Relaxed surfaces of SiGe2O6 (Pnma)

Miller indices refer to the conventional cell with roughly a = 9.1 Å, b = 8.4 Å, c = 4.4 Å. A slab's termination, or an adsorbate's site, needn't be the most stable one. Unless it was free, the lattice is the bulk crystal's, which may come from another functional.

A (100) slab (16 Ge, 48 O and 8 Si atoms), relaxed in r2SCAN+rVV10:
72
Lattice="4.4877 0 0 0 8.4069 0 0 0 31.4651" pbc="T T F"
O 3.831 6.305 6.879
O 3.741 0.793 7.002
O 3.741 3.411 7.002
Si 4.235 2.102 7.949
Ge 4.268 4.887 7.894
Ge 4.268 7.724 7.894
O 0.84 0.778 8.648
O 0.84 3.426 8.648
O 0.896 6.305 8.707
O 3.097 2.102 9.216
O 3.015 4.968 9.23
O 3.015 7.642 9.23
Ge 2.081 0.695 9.997
Ge 2.081 3.508 9.997
Si 2.075 6.305 10.002
O 1.289 4.959 10.875
O 1.289 7.651 10.875
O 1.315 2.102 10.976
O 3.191 6.305 11.472
O 3.22 0.748 11.562
O 3.22 3.456 11.562
Si 2.441 2.102 12.427
Ge 2.427 4.906 12.455
Ge 2.427 7.704 12.455
O 1.537 0.767 13.229
O 1.537 3.436 13.229
O 1.463 6.305 13.291
O 3.707 2.102 13.665
O 3.782 4.974 13.728
O 3.782 7.636 13.728
Ge 0.181 0.699 14.501
Ge 0.181 3.505 14.501
Si 0.197 6.305 14.534
O 0.971 4.954 15.404
O 0.971 7.657 15.404
O 0.938 2.102 15.487
O 3.55 6.305 15.978
O 3.516 0.75 16.061
O 3.516 3.453 16.061
Si 4.29 2.102 16.931
Ge 4.307 4.902 16.964
Ge 4.307 7.708 16.964
O 0.705 0.771 17.737
O 0.705 3.433 17.737
O 0.781 6.305 17.8
O 3.025 2.102 18.174
O 2.951 4.971 18.236
O 2.951 7.64 18.236
Ge 2.061 0.703 19.01
Ge 2.061 3.501 19.01
Si 2.046 6.305 19.038
O 1.268 4.951 19.903
O 1.268 7.659 19.903
O 1.297 2.102 19.993
O 3.173 6.305 20.489
O 3.199 0.756 20.59
O 3.199 3.447 20.59
Si 2.413 2.102 21.463
Ge 2.407 4.898 21.468
Ge 2.407 7.712 21.468
O 1.472 0.764 22.235
O 1.472 3.439 22.235
O 1.39 6.305 22.249
O 3.592 2.102 22.758
O 3.648 4.981 22.818
O 3.648 7.629 22.818
Si 0.253 6.305 23.516
Ge 0.22 0.683 23.571
Ge 0.22 3.52 23.571
O 0.746 4.996 24.464
O 0.746 7.614 24.464
O 0.657 2.102 24.586

A (001) slab (24 Ge, 72 O and 12 Si atoms), relaxed in r2SCAN+rVV10:
108
Lattice="8.4069 0 0 0 9.0126 0 0 0 27.0745" pbc="T T F"
O 6.305 0.986 6.591
O 0.781 0.561 6.815
O 3.422 0.561 6.815
O 2.102 6.885 7.094
O 5.008 6.864 7.211
O 7.603 6.864 7.211
Ge 4.911 1.186 7.731
Ge 7.699 1.186 7.731
Si 2.102 1.053 7.827
Ge 0.68 7.553 7.939
Ge 3.524 7.553 7.939
Si 6.305 7.484 8.079
O 0.781 2.082 8.541
O 3.422 2.082 8.541
O 6.305 2.139 8.686
O 5.021 8.681 8.694
O 7.59 8.681 8.694
O 2.102 8.707 8.791
O 4.953 4.214 9.208
O 7.658 4.214 9.208
O 2.102 4.301 9.222
O 0.756 6.535 9.524
O 3.448 6.535 9.524
O 6.305 6.573 9.511
Ge 0.702 3.295 9.966
Ge 3.502 3.295 9.966
Si 6.305 3.32 9.967
Si 2.102 5.727 10.384
Ge 4.89 5.724 10.416
Ge 7.721 5.724 10.416
O 4.962 2.484 10.835
O 7.648 2.484 10.835
O 2.102 2.408 10.884
O 6.305 4.715 11.144
O 0.765 4.812 11.166
O 3.438 4.812 11.166
O 0.748 0.31 11.432
O 3.455 0.31 11.432
O 6.305 0.225 11.469
O 2.102 6.929 11.687
O 4.972 6.985 11.775
O 7.639 6.985 11.775
Si 2.102 1.199 12.186
Ge 4.901 1.232 12.204
Ge 7.709 1.232 12.204
Ge 0.701 7.788 12.627
Ge 3.502 7.788 12.627
Si 6.305 7.821 12.649
O 0.774 2.032 13.068
O 3.43 2.032 13.068
O 6.305 2.099 13.138
O 4.952 8.713 13.394
O 7.658 8.713 13.394
O 2.102 8.796 13.355
O 4.952 4.206 13.68
O 7.658 4.206 13.68
O 2.102 4.289 13.719
O 6.305 6.605 13.936
O 0.774 6.539 14.006
O 3.43 6.539 14.006
Ge 0.701 3.282 14.448
Ge 3.502 3.282 14.448
Si 6.305 3.315 14.426
Si 2.102 5.706 14.889
Ge 4.901 5.739 14.87
Ge 7.709 5.739 14.87
O 4.972 2.478 15.3
O 7.639 2.478 15.3
O 2.102 2.422 15.388
O 6.305 4.731 15.605
O 0.748 4.817 15.642
O 3.455 4.817 15.642
O 6.305 0.209 15.93
O 0.765 0.306 15.909
O 3.438 0.306 15.909
O 2.102 6.914 16.191
O 4.962 6.99 16.24
O 7.648 6.99 16.24
Si 2.102 1.22 16.69
Ge 4.89 1.218 16.659
Ge 7.721 1.218 16.659
Ge 0.702 7.801 17.108
Ge 3.502 7.801 17.108
Si 6.305 7.827 17.107
O 0.756 2.028 17.551
O 3.448 2.028 17.551
O 6.305 2.067 17.563
O 4.953 8.721 17.866
O 7.658 8.721 17.866
O 2.102 8.808 17.853
O 2.102 4.201 18.284
O 5.021 4.175 18.38
O 7.59 4.175 18.38
O 6.305 6.646 18.388
O 0.781 6.588 18.533
O 3.422 6.588 18.533
Si 6.305 2.978 18.996
Ge 0.68 3.047 19.135
Ge 3.524 3.047 19.135
Si 2.102 5.559 19.247
Ge 4.911 5.693 19.344
Ge 7.699 5.693 19.344
O 5.008 2.357 19.863
O 7.603 2.357 19.863
O 2.102 2.379 19.98
O 0.781 5.067 20.26
O 3.422 5.067 20.26
O 6.305 5.492 20.484

A (011) slab (24 Ge, 72 O and 12 Si atoms), relaxed in r2SCAN+rVV10:
108
Lattice="9.0126 0 0 0 9.5298 0 0 0 25.4648" pbc="T T F"
O 3.7 3.787 6.506
O 0.806 8.552 6.506
O 1.73 2.124 6.757
O 2.777 6.889 6.757
Ge 1.001 0.635 7.162
Ge 3.505 5.4 7.162
O 8.337 0.951 7.537
O 5.181 5.716 7.537
Ge 2.941 2.853 7.85
Ge 1.565 7.618 7.85
O 6.502 3.102 7.939
O 7.017 7.867 7.939
O 4.159 1.492 8.199
O 0.347 6.257 8.199
Si 5.835 4.518 8.391
O 2.339 4.628 8.361
Si 7.684 9.283 8.391
O 2.167 9.393 8.361
O 6.529 0.538 9.264
Ge 5.644 2.222 9.308
O 6.989 5.302 9.264
Ge 7.875 6.987 9.308
O 4.705 3.82 9.374
O 8.814 8.585 9.374
Si 3.288 0.626 9.519
O 2.329 2.135 9.535
O 0.265 3.884 9.538
Si 1.218 5.391 9.519
O 2.177 6.9 9.535
O 4.242 8.649 9.538
O 4.62 1.262 10.578
O 6.936 2.781 10.644
O 8.899 6.027 10.578
O 6.583 7.546 10.644
Ge 7.845 4.463 10.721
Ge 5.674 9.228 10.721
Ge 1.241 2.935 10.827
Ge 3.265 7.699 10.827
O 0.168 1.4 10.889
O 2.073 4.618 10.898
O 4.338 6.165 10.889
O 2.433 9.383 10.898
O 6.926 0.426 11.883
O 6.592 5.191 11.883
Si 7.804 1.996 11.983
O 8.771 3.502 12.004
Si 5.715 6.76 11.983
O 4.748 8.267 12.004
Ge 1.216 0.476 12.155
O 4.239 3.632 12.23
Ge 3.29 5.241 12.155
O 0.268 8.397 12.23
O 2.147 2.13 12.269
O 2.359 6.895 12.269
O 8.745 1.133 13.235
O 6.653 2.635 13.196
O 4.774 5.897 13.235
O 6.866 7.4 13.196
Ge 5.722 4.289 13.31
Ge 7.796 9.054 13.31
O 4.265 1.263 13.461
Si 3.297 2.769 13.482
O 0.242 6.027 13.461
Si 1.209 7.534 13.482
O 2.42 4.339 13.582
O 2.086 9.104 13.582
O 6.579 0.147 14.567
Ge 5.747 1.83 14.638
O 4.675 3.365 14.575
O 6.94 4.912 14.567
Ge 7.771 6.595 14.638
O 8.844 8.13 14.575
Ge 3.339 0.302 14.743
Ge 1.168 5.067 14.743
O 2.43 1.984 14.821
O 2.076 6.749 14.821
O 0.114 3.503 14.887
O 4.392 8.268 14.887
O 4.771 0.881 15.927
O 6.835 2.63 15.93
Si 7.795 4.139 15.946
O 8.748 5.645 15.927
O 6.684 7.395 15.93
Si 5.724 8.904 15.946
O 0.198 0.945 16.09
O 4.308 5.71 16.09
Ge 1.137 2.543 16.157
O 2.023 4.227 16.201
Ge 3.369 7.308 16.157
O 2.483 8.992 16.201
O 6.846 0.137 17.104
Si 1.329 0.247 17.074
O 6.673 4.902 17.104
Si 3.178 5.012 17.074
O 8.666 3.273 17.265
O 4.853 8.038 17.265
O 1.996 1.663 17.526
O 2.511 6.428 17.526
Ge 7.447 1.912 17.615
Ge 6.072 6.677 17.615
O 3.831 3.814 17.928
O 0.675 8.579 17.928
Ge 5.508 4.13 18.303
Ge 8.011 8.895 18.303
O 6.236 2.641 18.708
O 7.283 7.406 18.708
O 8.207 0.978 18.959
O 5.312 5.743 18.959

A (100) slab (24 Ge, 72 O and 12 Si atoms), relaxed in r2SCAN+rVV10 with the first 42 atoms held:
108
Lattice="4.4877 0 0 0 8.4069 0 0 0 40.4777" pbc="T T F"
O 0.978 4.954 15.417
O 0.978 7.656 15.417
O 0.943 2.102 15.502
O 3.51 0.751 16.048
O 3.51 3.453 16.048
O 3.545 6.305 15.963
Si 4.273 2.102 16.93
Ge 4.291 4.903 16.962
Ge 4.291 7.707 16.962
O 0.674 0.771 17.752
O 0.674 3.432 17.752
O 0.75 6.305 17.817
O 2.994 2.102 18.154
O 2.918 4.975 18.219
O 2.918 7.636 18.219
Ge 2.047 0.7 19.009
Ge 2.047 3.504 19.009
Si 2.029 6.305 19.042
O 1.266 4.954 19.923
O 1.266 7.656 19.923
O 1.301 2.102 20.009
O 3.187 6.305 20.469
O 3.221 0.751 20.555
O 3.221 3.453 20.555
Si 2.459 2.102 21.436
Ge 2.441 4.903 21.469
Ge 2.441 7.707 21.469
O 1.57 0.771 22.258
O 1.57 3.432 22.258
O 1.493 6.305 22.324
O 3.737 2.102 22.66
O 3.814 4.975 22.726
O 3.814 7.636 22.726
Ge 0.197 0.7 23.515
Ge 0.197 3.504 23.515
Si 0.215 6.305 23.548
O 0.978 4.954 24.429
O 0.978 7.656 24.429
O 0.943 2.102 24.515
O 3.545 6.305 24.975
O 3.51 0.751 25.061
O 3.51 3.453 25.061
O 3.837 6.305 6.885
O 3.745 0.792 7.009
O 3.745 3.411 7.009
Ge 4.271 4.887 7.902
Ge 4.271 7.724 7.902
Si 4.237 2.102 7.956
O 0.841 0.778 8.657
O 0.841 3.426 8.657
O 0.897 6.305 8.717
O 3.097 2.102 9.22
O 3.016 4.968 9.234
O 3.016 7.643 9.234
Ge 2.084 0.695 10.003
Ge 2.084 3.509 10.003
Si 2.078 6.305 10.008
O 1.297 4.959 10.885
O 1.297 7.651 10.885
O 1.323 2.102 10.986
O 3.201 6.305 11.473
O 3.23 0.748 11.563
O 3.23 3.456 11.563
Si 2.458 2.102 12.432
Ge 2.444 4.906 12.459
Ge 2.444 7.705 12.459
O 1.559 0.768 13.241
O 1.559 3.436 13.241
O 1.486 6.305 13.303
O 3.731 2.102 13.661
O 3.806 4.974 13.723
O 3.806 7.637 13.723
Ge 0.197 0.699 14.505
Ge 0.197 3.505 14.505
Si 0.212 6.305 14.536
Si 4.276 2.102 25.941
Ge 4.291 4.902 25.972
Ge 4.291 7.708 25.972
O 0.682 0.77 26.755
O 0.682 3.433 26.755
O 0.757 6.305 26.816
O 3.002 2.102 27.174
O 2.929 4.971 27.236
O 2.929 7.639 27.236
Ge 2.044 0.702 28.018
Ge 2.044 3.501 28.018
Si 2.029 6.305 28.046
O 1.257 4.951 28.915
O 1.257 7.659 28.915
O 1.287 2.102 29.005
O 3.164 6.305 29.491
O 3.191 0.756 29.593
O 3.191 3.448 29.593
Si 2.409 2.102 30.469
Ge 2.403 4.898 30.474
Ge 2.403 7.712 30.474
O 1.471 0.764 31.243
O 1.471 3.439 31.243
O 1.39 6.305 31.257
O 3.591 2.102 31.761
O 3.647 4.981 31.821
O 3.647 7.629 31.821
Si 0.251 6.305 32.522
Ge 0.216 0.683 32.576
Ge 0.216 3.52 32.576
O 0.742 4.996 33.469
O 0.742 7.615 33.469
O 0.651 2.102 33.592
